Relaxed structures from a DFT study of the hcp Ru(0001) / 28.1 O atoms per nm² / hcp Ru(0001) junction

They can include metastable forms and reference structures, such as a clean host or a free molecule. Learned potentials proposed many of the starting structures, and made any amorphous part.

One of the parted halves (O7Ru45), relaxed in r2SCAN with the first 18 atoms held:
52
Lattice="8.1131 0 0 -4.0565 7.0261 0 0 0 37" pbc="T T F"
Ru 0.011 1.577 26.653
Ru 2.716 1.577 26.653
Ru 5.42 1.577 26.653
Ru -1.341 3.919 26.653
Ru 1.363 3.919 26.653
Ru 4.068 3.919 26.653
Ru -2.693 6.262 26.653
Ru 0.011 6.262 26.653
Ru 2.716 6.262 26.653
Ru 1.363 0.797 28.784
Ru 4.068 0.797 28.784
Ru 6.772 0.797 28.784
Ru 0.011 3.139 28.784
Ru 2.716 3.139 28.784
Ru 5.42 3.139 28.784
Ru -1.341 5.481 28.784
Ru 1.363 5.481 28.784
Ru 4.068 5.481 28.784
O 2.68 1.619 19.01
O 5.456 1.619 19.01
O -1.359 3.868 19.011
O 1.381 3.868 19.011
O -2.747 6.273 19.012
O 0.011 6.262 19.01
O 2.769 6.273 19.011
Ru 1.33 0.817 20.243
Ru 4.067 0.816 20.188
Ru 6.805 0.817 20.244
Ru 0.011 3.099 20.243
Ru 2.727 3.145 20.247
Ru 5.408 3.145 20.247
Ru -1.358 5.471 20.188
Ru 1.38 5.471 20.188
Ru 4.067 5.467 20.247
Ru 0.011 1.576 22.338
Ru 4.068 3.919 22.343
Ru 2.721 1.575 22.405
Ru 5.415 1.574 22.406
Ru -1.34 3.925 22.405
Ru 1.362 3.925 22.405
Ru -2.688 6.258 22.405
Ru 0.011 6.262 22.356
Ru 2.711 6.258 22.405
Ru 4.068 0.798 24.528
Ru 2.714 3.138 24.53
Ru 5.422 3.138 24.53
Ru -1.342 5.481 24.529
Ru 1.364 5.481 24.529
Ru 4.068 5.483 24.53
Ru 1.36 0.799 24.552
Ru 6.775 0.799 24.552
Ru 0.011 3.135 24.551

One of the parted halves (O8Ru45), relaxed in r2SCAN with the first 18 atoms held:
53
Lattice="8.1131 0 0 -4.0565 7.0261 0 0 0 37" pbc="T T F"
Ru 0 1.561 6.5
Ru 2.704 1.561 6.5
Ru 5.409 1.561 6.5
Ru -1.352 3.903 6.5
Ru 1.352 3.903 6.5
Ru 4.057 3.903 6.5
Ru -2.704 6.245 6.5
Ru 0 6.245 6.5
Ru 2.704 6.245 6.5
Ru 0 0 8.631
Ru 2.704 0 8.631
Ru 5.409 0 8.631
Ru -1.352 2.342 8.631
Ru 1.352 2.342 8.631
Ru 4.057 2.342 8.631
Ru -2.704 4.684 8.631
Ru 0 4.684 8.631
Ru 2.704 4.684 8.631
Ru 0 1.56 10.736
Ru -1.351 3.904 10.741
Ru 1.352 3.904 10.741
Ru -2.705 6.246 10.735
Ru 0 6.244 10.742
Ru 2.706 6.246 10.735
Ru 2.701 1.559 10.759
Ru 5.413 1.559 10.76
Ru 4.057 3.908 10.759
Ru 2.71 0.004 12.883
Ru 5.404 0.004 12.883
Ru 1.358 2.342 12.883
Ru 4.057 2.342 12.905
Ru 6.756 2.342 12.884
Ru 0 4.683 12.909
Ru 2.707 4.677 12.883
Ru 5.407 4.677 12.883
Ru -4.056 7.025 12.922
Ru 0 1.515 15.04
Ru -2.742 6.266 15.038
Ru 2.743 6.267 15.038
Ru 2.683 1.548 15.09
Ru 5.431 1.548 15.09
Ru -1.353 3.902 15.103
Ru 1.354 3.902 15.103
Ru 4.057 3.928 15.09
Ru 0.001 6.245 15.102
O -1.314 2.29 16.283
O 1.315 2.29 16.283
O 4.057 2.341 16.265
O -2.73 4.742 16.283
O 0 4.683 16.289
O 2.731 4.742 16.283
O -1.415 7.018 16.282
O 1.416 7.018 16.283

One of the parted halves (O8Ru45), relaxed in r2SCAN with the first 18 atoms held:
53
Lattice="8.1131 0 0 -4.0565 7.0261 0 0 0 37" pbc="T T F"
Ru 0.011 1.577 26.653
Ru 2.716 1.577 26.653
Ru 5.42 1.577 26.653
Ru -1.341 3.919 26.653
Ru 1.363 3.919 26.653
Ru 4.068 3.919 26.653
Ru -2.693 6.262 26.653
Ru 0.011 6.262 26.653
Ru 2.716 6.262 26.653
Ru 1.363 0.797 28.784
Ru 4.068 0.797 28.784
Ru 6.772 0.797 28.784
Ru 0.011 3.139 28.784
Ru 2.716 3.139 28.784
Ru 5.42 3.139 28.784
Ru -1.341 5.481 28.784
Ru 1.363 5.481 28.784
Ru 4.068 5.481 28.784
O 0.047 1.527 19.001
O 2.677 1.527 19.001
O 5.418 1.579 19.021
O 1.363 3.921 18.995
O -1.368 3.979 19.001
O 4.093 3.979 19.001
O -0.053 6.256 19.002
O 2.778 6.256 19.001
Ru 1.362 0.754 20.245
Ru 4.043 0.784 20.195
Ru 6.795 0.784 20.195
Ru 0.009 3.139 20.18
Ru 2.716 3.139 20.181
Ru 5.419 3.167 20.195
Ru -1.38 5.504 20.247
Ru 1.363 5.483 20.182
Ru 4.106 5.504 20.245
Ru 0.006 1.579 22.401
Ru 2.721 1.58 22.401
Ru 5.42 1.579 22.378
Ru -1.343 3.914 22.401
Ru 1.363 3.919 22.375
Ru 4.069 3.914 22.401
Ru -2.693 6.262 22.361
Ru 0.016 6.267 22.401
Ru 2.711 6.266 22.401
Ru 1.363 0.795 24.549
Ru 4.064 0.796 24.525
Ru 6.776 0.795 24.524
Ru 0.012 3.14 24.543
Ru 2.715 3.14 24.543
Ru 5.42 3.144 24.524
Ru -1.342 5.482 24.549
Ru 1.364 5.48 24.542
Ru 4.069 5.482 24.549

One of the parted halves (O7Ru45), relaxed in r2SCAN with the first 18 atoms held:
52
Lattice="8.1131 0 0 -4.0565 7.0261 0 0 0 37" pbc="T T F"
Ru 0 1.561 6.5
Ru 2.704 1.561 6.5
Ru 5.409 1.561 6.5
Ru -1.352 3.903 6.5
Ru 1.352 3.903 6.5
Ru 4.057 3.903 6.5
Ru -2.704 6.245 6.5
Ru 0 6.245 6.5
Ru 2.704 6.245 6.5
Ru 0 0 8.631
Ru 2.704 0 8.631
Ru 5.409 0 8.631
Ru -1.352 2.342 8.631
Ru 1.352 2.342 8.631
Ru 4.057 2.342 8.631
Ru -2.704 4.684 8.631
Ru 0 4.684 8.631
Ru 2.704 4.684 8.631
Ru 2.704 1.56 10.723
Ru 5.409 1.56 10.723
Ru -2.701 6.247 10.75
Ru 0 6.246 10.724
Ru 2.701 6.247 10.75
Ru 0 1.563 10.761
Ru -1.351 3.902 10.762
Ru 1.35 3.902 10.762
Ru 4.057 3.898 10.751
Ru 1.361 2.335 12.91
Ru 6.752 2.334 12.909
Ru 4.057 2.363 12.887
Ru 0 4.695 12.91
Ru 2.728 4.696 12.895
Ru 5.385 4.697 12.895
Ru -1.373 7.013 12.886
Ru 1.373 7.014 12.886
Ru 4.056 6.999 12.894
Ru 2.707 1.559 15.028
Ru 5.407 1.559 15.027
Ru -0.001 1.672 15.041
Ru -1.257 3.848 15.04
Ru 1.256 3.848 15.039
Ru -0.001 6.247 15.027
Ru 4.057 3.879 15.083
Ru -2.687 6.256 15.084
Ru 2.686 6.255 15.083
O -0.001 0.094 16.244
O -2.623 4.636 16.243
O 2.623 4.635 16.242
O 2.72 0.008 16.265
O 5.392 0.007 16.264
O 4.058 2.321 16.265
O 0 3.121 16.443

One of the parted halves (O9Ru45), relaxed in r2SCAN with the first 18 atoms held:
54
Lattice="8.1131 0 0 -4.0565 7.0261 0 0 0 37" pbc="T T F"
Ru 0.011 1.577 26.653
Ru 2.716 1.577 26.653
Ru 5.42 1.577 26.653
Ru -1.341 3.919 26.653
Ru 1.363 3.919 26.653
Ru 4.068 3.919 26.653
Ru -2.693 6.262 26.653
Ru 0.011 6.262 26.653
Ru 2.716 6.262 26.653
Ru 1.363 0.797 28.784
Ru 4.068 0.797 28.784
Ru 6.772 0.797 28.784
Ru 0.011 3.139 28.784
Ru 2.716 3.139 28.784
Ru 5.42 3.139 28.784
Ru -1.341 5.481 28.784
Ru 1.363 5.481 28.784
Ru 4.068 5.481 28.784
O 0.012 1.578 18.996
O 2.716 1.577 18.994
O 5.421 1.578 18.994
O -1.34 3.92 18.995
O 1.364 3.92 18.994
O 4.069 3.92 18.994
O -2.692 6.262 18.995
O 0.012 6.262 18.995
O 2.716 6.262 18.994
Ru 1.364 0.797 20.186
Ru 4.068 0.797 20.185
Ru 6.772 0.796 20.185
Ru 0.012 3.139 20.185
Ru 2.716 3.138 20.185
Ru 5.421 3.139 20.185
Ru -1.34 5.48 20.185
Ru 1.364 5.48 20.185
Ru 4.068 5.48 20.184
Ru 0.012 1.578 22.398
Ru 2.716 1.578 22.397
Ru 5.42 1.578 22.397
Ru -1.34 3.92 22.397
Ru 1.364 3.92 22.397
Ru 4.068 3.92 22.397
Ru -2.693 6.262 22.398
Ru 0.012 6.262 22.397
Ru 2.716 6.262 22.397
Ru 1.364 0.798 24.539
Ru 4.068 0.798 24.539
Ru 6.772 0.798 24.539
Ru 0.012 3.14 24.539
Ru 2.716 3.14 24.54
Ru 5.42 3.14 24.539
Ru -1.34 5.482 24.539
Ru 1.364 5.482 24.54
Ru 4.068 5.482 24.539

One of the parted halves (O9Ru45), relaxed in r2SCAN with the first 18 atoms held:
54
Lattice="8.1131 0 0 -4.0565 7.0261 0 0 0 37" pbc="T T F"
Ru 0 1.561 6.5
Ru 2.704 1.561 6.5
Ru 5.409 1.561 6.5
Ru -1.352 3.903 6.5
Ru 1.352 3.903 6.5
Ru 4.057 3.903 6.5
Ru -2.704 6.245 6.5
Ru 0 6.245 6.5
Ru 2.704 6.245 6.5
Ru 0 0 8.631
Ru 2.704 0 8.631
Ru 5.409 0 8.631
Ru -1.352 2.342 8.631
Ru 1.352 2.342 8.631
Ru 4.057 2.342 8.631
Ru -2.704 4.684 8.631
Ru 0 4.684 8.631
Ru 2.704 4.684 8.631
Ru 0 1.562 10.744
Ru 2.705 1.562 10.744
Ru 5.409 1.562 10.744
Ru -1.352 3.904 10.744
Ru 1.352 3.904 10.745
Ru 4.057 3.904 10.744
Ru -2.704 6.246 10.744
Ru 0 6.246 10.744
Ru 2.705 6.246 10.744
Ru 0 0 12.887
Ru 2.705 0 12.887
Ru 5.409 0.001 12.886
Ru -1.352 2.343 12.886
Ru 1.353 2.343 12.887
Ru 4.057 2.343 12.886
Ru -2.704 4.684 12.886
Ru 0 4.685 12.887
Ru 2.705 4.685 12.886
Ru 0.001 1.56 15.098
Ru 2.705 1.561 15.099
Ru 5.409 1.561 15.099
Ru -1.352 3.903 15.099
Ru 1.352 3.903 15.099
Ru 4.057 3.903 15.098
Ru -2.704 6.245 15.099
Ru 0 6.245 15.099
Ru 2.705 6.245 15.099
O 0 0 16.29
O 2.705 0 16.289
O 5.409 0 16.289
O -1.352 2.342 16.288
O 1.352 2.342 16.29
O 4.057 2.342 16.288
O -2.704 4.684 16.289
O 0.001 4.684 16.29
O 2.705 4.684 16.289

One of the parted halves (O7Ru45), relaxed in r2SCAN with the first 18 atoms held:
52
Lattice="8.1131 0 0 -4.0565 7.0261 0 0 0 37" pbc="T T F"
Ru 0.011 1.577 26.653
Ru 2.716 1.577 26.653
Ru 5.42 1.577 26.653
Ru -1.341 3.919 26.653
Ru 1.363 3.919 26.653
Ru 4.068 3.919 26.653
Ru -2.693 6.262 26.653
Ru 0.011 6.262 26.653
Ru 2.716 6.262 26.653
Ru 1.363 0.797 28.784
Ru 4.068 0.797 28.784
Ru 6.772 0.797 28.784
Ru 0.011 3.139 28.784
Ru 2.716 3.139 28.784
Ru 5.42 3.139 28.784
Ru -1.341 5.481 28.784
Ru 1.363 5.481 28.784
Ru 4.068 5.481 28.784
O 0.065 1.588 19.011
O 2.661 1.588 19.011
O 5.42 1.577 19.01
O -1.305 3.96 19.01
O 4.032 3.96 19.01
O -0.006 6.209 19.01
O 2.733 6.209 19.01
Ru 1.363 0.782 20.247
Ru 4.051 0.786 20.188
Ru 6.789 0.787 20.188
Ru 0.045 3.158 20.243
Ru 2.682 3.158 20.243
Ru 5.42 3.158 20.188
Ru 1.363 5.441 20.243
Ru -1.352 5.486 20.247
Ru 4.079 5.487 20.246
Ru 1.364 3.917 22.338
Ru -2.693 6.26 22.343
Ru 0.007 1.573 22.405
Ru 2.721 1.573 22.405
Ru 5.42 1.577 22.356
Ru -1.346 3.916 22.406
Ru 4.073 3.916 22.406
Ru 0.013 6.266 22.405
Ru 2.715 6.266 22.405
Ru 1.364 0.799 24.53
Ru 4.067 0.796 24.529
Ru 6.773 0.796 24.529
Ru 5.42 3.14 24.528
Ru -1.339 5.48 24.53
Ru 4.066 5.48 24.53
Ru 0.015 3.141 24.552
Ru 2.712 3.141 24.552
Ru 1.364 5.477 24.551
